Relaxed structures from a DFT study of a Ga dangling bond (backed by three N) near the interface of Si3N4 on the polar faces of Al0.25Ga0.75N

They can include metastable forms and reference structures, such as a clean host or a free molecule. Learned potentials proposed many of the starting structures, and made any amorphous part.

A reaction's end (Al20FGa55H21N146Si50, net moment 1 μB), relaxed in r2SCAN:
293
Lattice="11.4786 0 0 -0.4415 11.4701 0 -0.3003 -0.2072 23.7841" pbc="T T T"
H 7.258 10.335 0.013
N 10.195 1.202 0.472
N 0.043 6.631 0.525
N 9.172 4.407 0.672
N 6.989 1.983 0.775
N 3.831 2.717 0.823
N 0.749 3.523 0.828
N 6.086 5.029 0.752
N 2.124 8.902 0.826
N 10.561 9.684 0.805
N 4.303 11.083 0.771
N 1.635 0.421 0.936
N 3.1 5.809 0.933
N 8.302 7.373 0.905
N 5.242 8.046 0.895
N 7.465 10.428 0.997
Ga 8.741 2.501 1.232
Al 0.404 1.682 1.345
Ga 10.14 7.859 1.312
Al 9.247 10.971 1.3
Ga 6.533 0.283 1.416
Ga 3.358 0.898 1.426
Ga 5.686 3.193 1.383
Ga 2.578 4.1 1.441
Ga 10.951 4.875 1.384
Ga 7.832 5.574 1.428
Al 4.763 6.273 1.433
Ga 1.79 7.052 1.357
Al 0.838 10.191 1.397
Ga 6.986 8.636 1.526
Ga 3.9 9.334 1.482
N 8.789 2.521 3.241
N 9.227 10.943 3.218
N 0.358 1.761 3.26
N 5.661 3.328 3.344
N 10.965 4.852 3.297
N 10.103 7.848 3.274
N 0.861 10.082 3.31
N 6.526 0.213 3.362
N 3.49 0.961 3.374
N 2.576 4.062 3.391
N 7.824 5.553 3.352
N 4.824 6.335 3.356
N 1.735 7.119 3.356
N 6.947 8.619 3.435
N 3.896 9.326 3.408
Ga 1.684 0.451 3.905
Ga 10.097 1.248 3.926
Ga 6.997 2.021 3.916
Ga 9.202 4.293 3.935
Al 3.042 5.836 3.907
Ga 10.547 9.654 3.912
Ga 3.902 2.761 3.974
Ga 0.804 3.525 3.95
Al 6.087 5.064 3.958
Ga -0.033 6.616 3.974
Ga 8.332 7.349 3.957
Al 5.216 8.084 3.998
Al 2.136 8.862 3.981
Ga 7.455 10.439 3.952
Ga 4.342 11.15 4.021
N 6.106 5.053 5.843
N 2.998 5.854 5.835
N 1.695 0.469 5.882
N 10.098 1.236 5.879
N 6.988 1.967 5.887
N 3.896 2.76 5.92
N 0.776 3.554 5.906
N 9.253 4.31 5.886
N -0.03 6.568 5.927
N 8.337 7.37 5.895
N 5.191 8.138 5.877
N 2.164 8.861 5.883
N 10.537 9.66 5.864
N 7.424 10.463 5.905
N 4.369 11.138 5.977
Al 6.552 0.223 6.513
Ga 0.384 1.749 6.541
Ga 8.763 2.509 6.496
Ga 5.673 3.27 6.517
Ga 2.569 4.064 6.507
Al 10.983 4.813 6.506
Ga 7.874 5.568 6.48
Ga 4.774 6.329 6.504
Al 1.721 7.105 6.479
Ga 10.114 7.883 6.516
Ga 6.977 8.651 6.487
Al 3.893 9.372 6.508
Ga 0.831 10.152 6.534
Ga 9.213 10.924 6.524
Ga 3.453 0.974 6.55
N 6.544 0.226 8.417
N 8.759 2.514 8.437
N 10.995 4.805 8.401
N 7.828 5.567 8.415
N 1.728 7.111 8.37
N 6.945 8.635 8.431
N 3.922 9.337 8.399
N 3.425 1.014 8.527
N 0.417 1.714 8.513
N 5.636 3.298 8.476
N 2.612 4.022 8.47
N 4.827 6.328 8.463
N 10.107 7.923 8.457
N 0.846 10.202 8.509
N 9.217 10.925 8.474
Ga 9.202 4.326 9.009
Al 6.11 5.048 9.035
Ga -0.038 6.617 9.015
Ga 8.317 7.373 9
Al 5.224 8.1 9.019
Ga 4.325 11.136 9.03
Al 1.706 0.463 9.142
Ga 10.086 1.246 9.093
Ga 6.985 2.01 9.079
Al 3.906 2.783 9.078
Ga 0.842 3.533 9.118
Ga 3.021 5.831 9.082
Ga 2.153 8.871 9.107
Ga 7.437 10.415 9.066
Ga 10.558 9.703 9.18
N 9.197 4.331 10.928
N 6.128 5.021 10.925
N -0.015 6.663 10.936
N 8.344 7.398 10.907
N 5.209 8.103 10.906
N 10.072 1.308 11.033
N 7.045 1.99 11.05
N 3.914 2.785 10.991
N 2.963 5.856 11.029
N 7.445 10.415 11.021
N 4.278 11.058 10.984
N 1.691 0.469 11.088
N 0.819 3.512 11.115
N 2.178 8.828 11.075
N 10.559 9.772 11.196
Ga 3.493 0.98 11.507
Ga 10.967 4.887 11.515
Ga 6.493 0.166 11.578
Al 0.346 1.731 11.643
Al 8.795 2.597 11.558
Ga 5.693 3.256 11.631
Ga 7.863 5.637 11.563
Ga 4.783 6.287 11.552
Ga 10.096 7.917 11.597
Ga 6.985 8.609 11.557
Al 3.927 9.277 11.605
Al 1.668 7.09 11.673
Ga 2.594 4.077 11.783
Ga 9.134 11.042 11.758
Ga 0.929 10.124 11.883
H 0.227 1.52 13.211
N 6.117 -0.055 13.395
F 3.948 1.225 13.43
N 8.964 2.972 13.357
N 10.79 5.231 13.432
N 6.967 8.292 13.442
N 8.064 5.785 13.472
N 4.988 6.128 13.45
N 1.384 7.186 13.541
N 9.979 7.837 13.488
N 2.946 4.272 13.65
N 4.036 8.72 13.55
N 5.606 3.182 13.691
N 9.038 0.011 13.776
N 1.509 9.867 13.819
H 6.563 3.452 13.939
H -0.028 4.557 13.868
Si 9.148 4.592 13.913
H 4.267 9.654 13.931
Si 8.383 7.424 13.997
Si 5.472 7.636 14.037
Si -0.223 6.863 14.11
Si 4.552 4.657 14.194
Si 5.558 1.338 14.325
H 0.411 2.662 14.292
Si 2.355 8.389 14.317
H 9.336 10.989 14.335
Si 8.822 1.748 14.529
Si 6.972 11.195 14.474
N 0.513 3.43 14.967
N 7.242 1.405 15.06
Si 2.154 3.879 15.109
Si 0.873 10.678 15.136
N 1.337 0.902 15.395
H 2.857 11.167 15.4
N 10.611 10.632 15.548
N 9.191 4.357 15.579
N 3.323 2.684 15.694
N 5.673 7.677 15.746
N 8.455 7.832 15.711
N 10.017 1.867 15.783
N 6.65 10.189 15.799
N 4.844 0.588 15.853
N 4.696 4.79 15.927
N -0.386 6.796 15.862
Si 10.59 3.476 16.011
N 2.785 8.088 16.004
Si 2.919 1.11 16.098
Si -0.225 0.799 16.16
H 9.023 5.148 16.186
N 1.951 5.249 16.234
Si 7.04 8.585 16.293
Si 9.798 7.575 16.749
Si 4.352 7.947 16.74
Si 4.507 3.287 16.807
N 1.23 10.041 16.771
Si 5.355 10.874 16.807
H 6.436 2.078 16.923
Si 3.449 5.367 17.041
Si 0.5 5.749 16.993
Si -0.419 10.191 17.155
Si 2.495 9.211 17.438
N 4.247 9.611 17.355
N 11.061 4.202 17.459
N 5.698 2.354 17.577
H 6.805 6.043 17.687
N 2.588 1.298 17.778
N 10.268 8.902 17.808
N -0.213 0.304 17.875
N 9.394 6.422 17.939
N 4.053 6.691 17.927
N 3.481 3.971 18.033
N 7.075 8.763 18.01
N 6.897 0.126 18.063
H 2.024 0.575 18.198
N 0.6 6.742 18.434
H 8.748 2.127 18.496
Si 7.923 5.983 18.642
Si 2.659 2.696 18.767
Si 7.386 10.342 18.76
Si 10.055 3.874 18.904
Si 5.921 1.272 19.015
N 9.624 2.197 19.01
N 8.348 4.42 19.189
Si 10.565 6.499 19.22
N 2.112 8.85 19.179
Si 10.338 0.672 19.303
N 8.975 10.646 19.41
Si 10.11 9.278 19.512
Si 6.494 8.11 19.57
Si 4.267 6.27 19.654
N 4.984 -0.073 19.81
N 1.292 3.008 19.811
Si 1.606 7.263 19.776
N 10.928 4.965 19.925
N 3.805 2.289 19.963
N 5.418 4.899 20.003
N 2.561 5.849 20.108
N 7.495 6.851 20.099
N 4.883 7.913 20.113
N 6.392 2.475 20.23
N 9.902 7.751 20.179
N 6.633 9.733 20.183
Si 7.104 4.041 20.287
N 2.139 0.307 20.366
Si 1.718 10.053 20.433
Si 1.125 4.639 20.452
N -0.025 9.872 20.462
Si 3.773 0.733 20.643
Si 4.881 3.368 20.593
Si 4.781 9.726 20.658
Si 1.123 1.585 20.904
N 10.984 0.923 21.01
H -0.385 10.687 20.976
Si 8.692 7.358 21.322
N 0.714 7.36 21.406
H 0.176 8.226 21.371
N 3.138 9.869 21.53
Si 7.261 10.078 21.777
N 8.365 0.27 22.022
N 7.343 4.32 22.027
N 0.778 4.82 22.17
N 9.548 6.017 22.211
N 8.205 8.729 22.181
N 4.071 0.939 22.323
N 4.499 3.647 22.253
N 5.529 10.137 22.266
H 7.561 0.811 22.365
Si 9.804 1.251 22.375
N 1.665 2.289 22.389
N 10.104 3.031 22.374
H 5.464 6.14 22.379
Si -0.158 6.234 22.485
Si 8.954 4.399 22.68
Si 5.757 4.75 22.781
Si 4.048 10.825 22.805
Si 3.42 2.41 22.885
Si 0.368 3.345 22.887
H 1.901 8.676 23.588
H 10.209 9.454 23.565
H 7.944 7.333 23.679
H 4.971 7.901 23.658

A reaction's end (Al20FGa55H21N146Si50, net moment 1 μB), relaxed in r2SCAN:
293
Lattice="11.4786 0 0 -0.4415 11.4701 0 -0.3003 -0.2072 23.7841" pbc="T T T"
H 7.251 10.322 0.013
N 10.193 1.195 0.465
N 0.038 6.632 0.529
N 9.165 4.407 0.672
N 6.98 1.979 0.765
N 3.824 2.714 0.83
N 0.742 3.519 0.833
N 6.082 5.025 0.761
N 2.119 8.898 0.829
N 10.556 9.68 0.809
N 4.296 11.078 0.773
N 1.63 0.415 0.93
N 3.095 5.803 0.928
N 8.296 7.37 0.909
N 5.235 8.04 0.898
N 7.458 10.423 0.995
Ga 8.728 2.497 1.244
Al 0.398 1.675 1.349
Ga 10.134 7.856 1.324
Al 9.242 10.965 1.305
Ga 6.53 0.281 1.423
Ga 3.35 0.893 1.436
Ga 5.682 3.186 1.396
Ga 10.941 4.872 1.397
Ga 7.829 5.572 1.441
Al 4.755 6.268 1.443
Ga 1.786 7.047 1.367
Al 0.833 10.187 1.403
Ga 2.571 4.099 1.453
Ga 6.979 8.631 1.534
Ga 3.894 9.327 1.489
N 8.781 2.516 3.246
N 9.221 10.936 3.219
N 0.353 1.752 3.262
N 10.958 4.843 3.306
N 10.097 7.84 3.282
N 0.856 10.075 3.313
N 6.52 0.207 3.366
N 3.484 0.954 3.379
N 5.655 3.32 3.351
N 2.57 4.056 3.399
N 7.817 5.546 3.361
N 4.817 6.327 3.363
N 1.732 7.11 3.361
N 6.94 8.612 3.44
N 3.891 9.319 3.413
Ga 1.677 0.443 3.914
Ga 10.089 1.241 3.931
Ga 6.992 2.014 3.929
Ga 9.195 4.286 3.948
Al 3.036 5.828 3.919
Ga 10.54 9.647 3.919
Ga 3.896 2.753 3.983
Ga 0.796 3.516 3.959
Al 6.081 5.056 3.967
Ga -0.038 6.607 3.982
Ga 8.326 7.342 3.967
Al 5.21 8.076 4.005
Al 2.131 8.853 3.985
Ga 7.451 10.433 3.96
Ga 4.338 11.142 4.027
N 2.995 5.843 5.844
N 1.691 0.459 5.889
N 10.092 1.227 5.885
N 6.984 1.957 5.9
N 3.892 2.75 5.929
N 0.771 3.543 5.916
N 9.248 4.299 5.899
N 6.102 5.042 5.853
N -0.032 6.555 5.934
N 8.329 7.358 5.903
N 5.187 8.127 5.884
N 2.161 8.848 5.888
N 10.532 9.648 5.872
N 7.419 10.453 5.913
N 4.365 11.127 5.983
Al 6.548 0.212 6.519
Ga 0.377 1.738 6.545
Ga 8.759 2.498 6.507
Ga 5.669 3.26 6.526
Ga 2.564 4.052 6.513
Al 10.978 4.802 6.514
Ga 7.87 5.557 6.491
Ga 4.771 6.319 6.511
Al 1.717 7.093 6.483
Ga 10.108 7.868 6.518
Ga 6.973 8.641 6.494
Al 3.889 9.36 6.51
Ga 0.827 10.14 6.533
Ga 9.208 10.915 6.531
Ga 3.45 0.963 6.553
N 6.54 0.216 8.425
N 10.989 4.791 8.415
N 7.823 5.552 8.431
N 1.724 7.094 8.377
N 6.942 8.623 8.442
N 3.92 9.321 8.404
N 3.423 1.003 8.537
N 0.412 1.702 8.526
N 8.755 2.501 8.456
N 5.632 3.287 8.489
N 2.608 4.01 8.48
N 4.825 6.315 8.474
N 10.102 7.902 8.461
N 0.846 10.186 8.511
N 9.212 10.915 8.487
Ga 9.196 4.311 9.022
Al 6.107 5.035 9.044
Ga -0.042 6.603 9.018
Ga 8.313 7.358 9.006
Al 5.223 8.087 9.023
Ga 4.324 11.12 9.026
Al 1.702 0.448 9.13
Ga 10.082 1.233 9.104
Ga 6.98 1.997 9.086
Al 3.902 2.773 9.079
Ga 0.838 3.521 9.118
Ga 3.019 5.817 9.083
Ga 2.152 8.854 9.101
Ga 7.431 10.403 9.07
Ga 10.555 9.682 9.169
N 6.127 5.006 10.94
N -0.016 6.642 10.947
N 8.342 7.38 10.92
N 5.211 8.088 10.915
N 3.909 2.774 10.999
N 9.192 4.313 10.952
N 2.963 5.839 11.038
N 7.435 10.407 11.035
N 4.274 11.039 10.986
N 1.686 0.453 11.084
N 10.077 1.297 11.064
N 7.04 1.976 11.067
N 0.818 3.499 11.13
N 2.184 8.804 11.08
N 10.561 9.748 11.193
Ga 3.491 0.963 11.476
Ga 10.962 4.872 11.516
Ga 4.783 6.274 11.55
Ga 6.482 0.157 11.584
Al 0.356 1.718 11.616
Al 8.787 2.58 11.576
Ga 5.687 3.242 11.638
Ga 7.859 5.623 11.574
Ga 10.095 7.901 11.591
Ga 6.986 8.597 11.559
Al 3.93 9.26 11.604
Al 1.669 7.068 11.672
Ga 9.136 11.014 11.747
Ga 2.594 4.064 11.781
Ga 0.927 10.099 11.842
H 0.326 1.551 13.222
N 6.068 -0.055 13.402
F 3.862 1.214 13.437
N 8.943 2.95 13.387
N 10.787 5.209 13.454
N 8.071 5.779 13.495
N 4.987 6.112 13.454
N 9.99 7.827 13.494
N 6.971 8.28 13.451
N 1.393 7.149 13.552
N 4.05 8.689 13.562
N 5.56 3.158 13.711
N 2.931 4.263 13.665
N 8.981 0.016 13.82
N 1.568 9.823 13.829
H -0.013 4.559 13.866
Si 9.138 4.572 13.93
H 4.262 9.627 13.945
H 6.523 3.391 13.969
Si 8.391 7.422 14.002
Si 5.484 7.615 14.042
Si -0.22 6.849 14.113
H 0.353 2.749 14.235
Si 4.545 4.651 14.199
Si 5.454 1.297 14.348
Si 2.388 8.333 14.319
H 9.271 10.975 14.345
H 1.488 1.271 14.438
Si 6.913 11.195 14.488
Si 8.76 1.73 14.559
N 0.53 3.382 15.024
N 7.174 1.392 15.102
Si 2.158 3.906 15.132
Si 0.873 10.532 15.13
N 1.534 0.796 15.342
N 9.181 4.332 15.602
N 10.67 10.638 15.572
N 3.33 2.715 15.731
N 8.463 7.867 15.715
N 4.643 0.418 15.797
N 10.033 1.845 15.773
N 5.679 7.651 15.757
N 6.578 10.177 15.796
N 4.682 4.824 15.936
N -0.387 6.801 15.87
Si 10.583 3.465 16.037
N 2.788 8.065 16.023
Si -0.233 0.788 16.192
Si 3.083 1.148 16.206
H 9.022 5.131 16.202
N 1.935 5.253 16.254
Si 7.028 8.589 16.295
Si 4.526 3.34 16.836
Si 9.8 7.59 16.752
Si 4.366 7.922 16.756
N 1.32 10.114 16.778
Si 5.274 10.853 16.795
H 6.378 2.034 16.886
Si 0.484 5.754 17.009
Si 3.432 5.39 17.057
Si -0.343 10.205 17.203
N 4.253 9.562 17.409
N 11.055 4.207 17.473
Si 2.522 9.177 17.465
N 5.677 2.349 17.567
H 6.806 6.048 17.686
N 2.551 1.339 17.801
N 10.323 8.914 17.81
N -0.171 0.327 17.877
N 9.392 6.441 17.944
N 6.856 0.122 18.038
N 4.046 6.695 17.953
N 7.083 8.765 18.01
N 3.48 4 18.053
H 2.113 0.576 18.29
N 0.598 6.742 18.444
H 8.712 2.141 18.537
Si 7.919 5.994 18.646
Si 7.366 10.356 18.741
Si 2.654 2.737 18.798
Si 10.045 3.887 18.916
Si 5.91 1.278 19.006
N 9.623 2.205 18.984
N 8.342 4.429 19.19
Si 10.56 6.511 19.232
N 2.09 8.852 19.184
Si 10.334 0.691 19.316
N 8.972 10.667 19.365
Si 10.101 9.292 19.516
Si 6.494 8.123 19.576
Si 4.267 6.275 19.679
N 4.967 -0.063 19.801
N 1.28 3.026 19.819
Si 1.597 7.264 19.795
N 10.918 4.976 19.934
N 3.799 2.299 19.973
N 5.414 4.901 20.009
N 2.557 5.857 20.127
N 7.489 6.858 20.101
N 4.884 7.921 20.124
N 6.389 2.479 20.22
N 9.89 7.767 20.177
N 6.631 9.752 20.175
Si 7.098 4.049 20.293
N 2.132 0.316 20.36
Si 1.711 10.06 20.444
Si 1.113 4.652 20.474
N -0.035 9.89 20.459
Si 4.882 3.369 20.607
Si 3.767 0.74 20.652
Si 4.774 9.737 20.657
Si 1.118 1.596 20.912
N 10.98 0.933 21
H -0.394 10.702 20.978
Si 8.684 7.368 21.329
N 0.7 7.365 21.407
H 0.158 8.228 21.373
N 3.13 9.877 21.526
Si 7.252 10.096 21.776
N 8.357 0.285 22.007
N 7.338 4.321 22.027
N 0.765 4.827 22.181
N 9.539 6.026 22.211
N 8.199 8.748 22.169
H 7.554 0.829 22.349
N 4.064 0.941 22.326
N 4.497 3.646 22.26
N 5.52 10.15 22.256
Si 9.799 1.252 22.393
N 1.661 2.297 22.39
N 10.1 3.034 22.371
H 5.461 6.135 22.383
Si -0.169 6.241 22.505
Si 8.948 4.401 22.687
Si 5.755 4.748 22.797
Si 4.042 10.829 22.815
Si 3.415 2.413 22.898
Si 0.359 3.348 22.898
H 1.895 8.669 23.592
H 10.206 9.451 23.568
H 7.935 7.318 23.683
H 4.962 7.889 23.662

A reaction's end (Al20FGa55H21N146Si50, net moment 1 μB), relaxed in r2SCAN:
293
Lattice="11.4786 0 0 -0.4415 11.4701 0 -0.3003 -0.2072 23.7841" pbc="T T T"
H 7.273 10.321 0.015
N 10.2 1.199 0.469
N 0.044 6.633 0.534
N 9.174 4.408 0.677
N 6.99 1.981 0.775
N 3.831 2.716 0.833
N 0.749 3.521 0.838
N 6.089 5.027 0.763
N 2.126 8.9 0.832
N 10.564 9.682 0.813
N 4.303 11.081 0.775
N 1.637 0.418 0.942
N 3.102 5.804 0.94
N 8.303 7.372 0.911
N 5.243 8.042 0.9
N 7.469 10.424 1
Ga 8.741 2.498 1.24
Ga 10.141 7.857 1.323
Al 9.251 10.969 1.306
Ga 6.537 0.28 1.419
Ga 3.36 0.895 1.437
Al 0.405 1.679 1.352
Ga 5.689 3.189 1.393
Ga 10.95 4.874 1.398
Ga 7.836 5.573 1.439
Al 4.764 6.269 1.442
Ga 1.792 7.05 1.366
Al 0.841 10.189 1.406
Ga 2.577 4.098 1.455
Ga 6.987 8.633 1.533
Ga 3.903 9.33 1.487
N 8.792 2.515 3.249
N 9.231 10.939 3.225
N 0.361 1.754 3.27
N 10.968 4.844 3.311
N 10.106 7.842 3.283
N 0.866 10.077 3.319
N 6.529 0.207 3.366
N 3.493 0.954 3.385
N 5.664 3.322 3.351
N 2.577 4.056 3.405
N 7.826 5.548 3.361
N 4.827 6.329 3.364
N 1.74 7.113 3.363
N 6.949 8.613 3.441
N 3.9 9.32 3.413
Ga 1.685 0.446 3.917
Ga 10.099 1.243 3.937
Ga 7.001 2.014 3.923
Ga 9.203 4.287 3.945
Al 3.046 5.831 3.915
Ga 10.549 9.647 3.918
Ga 3.907 2.754 3.981
Ga 0.805 3.517 3.965
Al 6.091 5.057 3.966
Ga -0.029 6.61 3.981
Ga 8.335 7.343 3.966
Al 5.22 8.078 4.004
Al 2.142 8.854 3.986
Ga 7.459 10.434 3.958
Ga 4.348 11.142 4.026
N 3.006 5.846 5.843
N 1.699 0.462 5.904
N 10.104 1.228 5.901
N 6.992 1.958 5.897
N 3.903 2.751 5.929
N 0.78 3.541 5.932
N 9.257 4.301 5.898
N 6.112 5.044 5.853
N -0.022 6.557 5.934
N 8.339 7.359 5.904
N 5.197 8.128 5.885
N 2.172 8.849 5.889
N 10.542 9.647 5.873
N 7.428 10.453 5.913
N 4.376 11.127 5.984
Al 6.558 0.213 6.519
Ga 8.763 2.503 6.502
Ga 5.68 3.262 6.524
Ga 2.58 4.056 6.507
Al 10.983 4.808 6.511
Ga 7.879 5.559 6.491
Ga 4.781 6.321 6.51
Al 1.727 7.094 6.483
Ga 10.117 7.868 6.519
Ga 6.983 8.641 6.494
Al 3.9 9.36 6.512
Ga 0.837 10.135 6.533
Ga 9.216 10.909 6.528
Ga 3.466 0.964 6.551
Ga 0.388 1.737 6.561
N 6.552 0.217 8.427
N 10.992 4.801 8.413
N 7.833 5.553 8.431
N 1.735 7.094 8.378
N 6.951 8.621 8.442
N 3.931 9.322 8.406
N 3.441 1.002 8.537
N 8.755 2.507 8.452
N 5.64 3.289 8.489
N 2.626 4.016 8.477
N 4.837 6.317 8.474
N 10.111 7.906 8.464
N 0.858 10.178 8.513
N 9.218 10.904 8.486
N 0.422 1.701 8.601
Ga 9.202 4.315 9.027
Al 6.116 5.037 9.048
Ga -0.032 6.613 9.023
Ga 8.322 7.358 9.01
Al 5.234 8.087 9.027
Ga 4.34 11.117 9.034
Al 1.742 0.423 9.119
Ga 10.049 1.221 9.079
Ga 6.98 1.999 9.092
Al 3.915 2.775 9.084
Ga 0.857 3.564 9.091
Ga 3.036 5.824 9.088
Ga 2.166 8.849 9.111
Ga 7.435 10.398 9.077
Ga 10.567 9.68 9.182
N 6.136 5.007 10.942
N -0.004 6.642 10.949
N 8.352 7.378 10.922
N 5.22 8.09 10.916
N 3.921 2.777 11
N 9.202 4.31 10.954
N 2.975 5.84 11.04
N 7.442 10.405 11.039
N 4.282 11.04 10.992
N 1.703 0.447 11.104
N 10.071 1.286 11.064
N 7.05 1.979 11.069
N 0.833 3.513 11.14
N 2.196 8.803 11.085
N 10.576 9.749 11.206
Al 0.372 1.728 11.263
Ga 3.515 0.97 11.504
Ga 10.962 4.883 11.53
Ga 6.493 0.16 11.596
Al 8.788 2.584 11.588
Ga 7.866 5.624 11.585
Ga 4.795 6.277 11.56
Ga 10.103 7.898 11.601
Ga 6.993 8.593 11.567
Al 3.941 9.26 11.619
Ga 5.698 3.246 11.653
Al 1.68 7.068 11.683
Ga 2.622 4.072 11.798
Ga 9.135 10.99 11.777
Ga 0.942 10.075 11.891
H -0.214 1.421 13.169
N 6.089 -0.038 13.41
H 0.496 1.218 13.365
F 3.883 1.23 13.425
N 8.983 2.936 13.394
N 10.799 5.208 13.458
N 8.081 5.768 13.501
N 5.005 6.117 13.458
N 9.994 7.819 13.497
N 6.981 8.275 13.453
N 1.397 7.159 13.555
N 4.059 8.696 13.565
N 5.579 3.166 13.716
N 2.951 4.283 13.668
N 9.005 0.013 13.837
N 1.58 9.836 13.836
H -0.006 4.546 13.875
Si 9.156 4.567 13.939
H 6.541 3.396 13.979
Si 8.397 7.416 14.012
H 4.269 9.631 13.955
Si -0.211 6.85 14.124
Si 5.491 7.622 14.051
Si 4.565 4.659 14.212
Si 2.39 8.345 14.331
Si 5.456 1.302 14.367
H 0.461 2.656 14.372
H 9.288 10.973 14.387
Si 6.928 11.208 14.502
Si 8.785 1.734 14.594
N 0.551 3.416 15.026
N 7.194 1.401 15.119
Si 2.184 3.914 15.139
Si 0.892 10.599 15.131
N 1.491 0.821 15.344
N 9.193 4.32 15.608
N 10.667 10.638 15.555
N 3.356 2.736 15.725
N 8.464 7.865 15.718
N 4.625 0.435 15.786
N 10.088 1.842 15.768
N 5.686 7.657 15.762
N 6.575 10.184 15.797
N 4.704 4.832 15.947
N -0.384 6.797 15.875
Si 10.604 3.464 16.047
N 2.804 8.055 16.021
Si 3.003 1.171 16.148
Si -0.131 0.799 16.165
H 9.021 5.113 16.213
N 1.951 5.265 16.258
Si 7.032 8.598 16.3
Si 4.535 3.339 16.843
Si 9.802 7.589 16.758
Si 4.372 7.93 16.761
N 1.297 10.054 16.772
Si 5.254 10.867 16.788
H 6.393 2.039 16.898
Si 0.499 5.759 17.016
Si 3.448 5.395 17.064
Si -0.361 10.197 17.176
N 4.248 9.569 17.409
N 11.069 4.215 17.48
Si 2.515 9.172 17.468
N 5.691 2.355 17.576
H 6.811 6.044 17.693
N 2.558 1.358 17.787
N 10.306 8.913 17.809
N -0.157 0.315 17.876
N 9.396 6.436 17.948
N 6.853 0.122 18.037
N 4.058 6.701 17.96
N 7.085 8.767 18.014
N 3.492 4.005 18.06
H 2.04 0.611 18.224
H 8.727 2.144 18.534
N 0.604 6.748 18.451
Si 7.924 5.993 18.653
Si 7.367 10.36 18.741
Si 2.66 2.736 18.794
Si 10.056 3.888 18.92
Si 5.915 1.278 19.009
N 9.637 2.207 18.983
N 8.351 4.429 19.201
Si 10.565 6.514 19.234
N 2.101 8.85 19.197
Si 10.35 0.686 19.294
N 8.973 10.67 19.37
Si 10.105 9.296 19.512
Si 6.498 8.126 19.578
Si 4.273 6.279 19.684
N 4.973 -0.061 19.81
N 1.288 3.03 19.825
Si 1.603 7.268 19.803
N 10.925 4.981 19.941
N 3.801 2.303 19.978
N 5.422 4.904 20.02
N 2.563 5.86 20.134
N 7.494 6.862 20.106
N 4.891 7.924 20.133
N 6.393 2.479 20.229
N 9.896 7.77 20.18
N 6.634 9.755 20.177
Si 7.104 4.047 20.298
N 2.136 0.319 20.365
Si 1.714 10.064 20.444
Si 1.122 4.655 20.476
N -0.032 9.889 20.464
Si 4.887 3.371 20.609
Si 3.77 0.744 20.652
Si 4.778 9.74 20.661
Si 1.122 1.598 20.911
N 10.984 0.935 21
H -0.391 10.704 20.978
Si 8.69 7.373 21.33
N 0.705 7.369 21.418
H 0.164 8.233 21.38
N 3.134 9.879 21.534
Si 7.257 10.098 21.775
N 8.363 0.286 22.014
N 7.345 4.322 22.034
N 0.773 4.829 22.187
N 9.544 6.03 22.218
N 8.203 8.75 22.177
N 4.068 0.944 22.33
N 4.502 3.649 22.265
N 5.527 10.152 22.263
H 7.56 0.831 22.353
Si 9.806 1.256 22.381
N 1.664 2.297 22.395
N 10.106 3.037 22.376
H 5.468 6.141 22.391
Si -0.164 6.243 22.504
Si 8.955 4.405 22.689
Si 5.761 4.751 22.795
Si 4.046 10.831 22.813
Si 3.419 2.415 22.898
Si 0.366 3.35 22.899
H 1.901 8.674 23.594
H 10.215 9.454 23.572
H 7.944 7.322 23.684
H 4.972 7.894 23.663
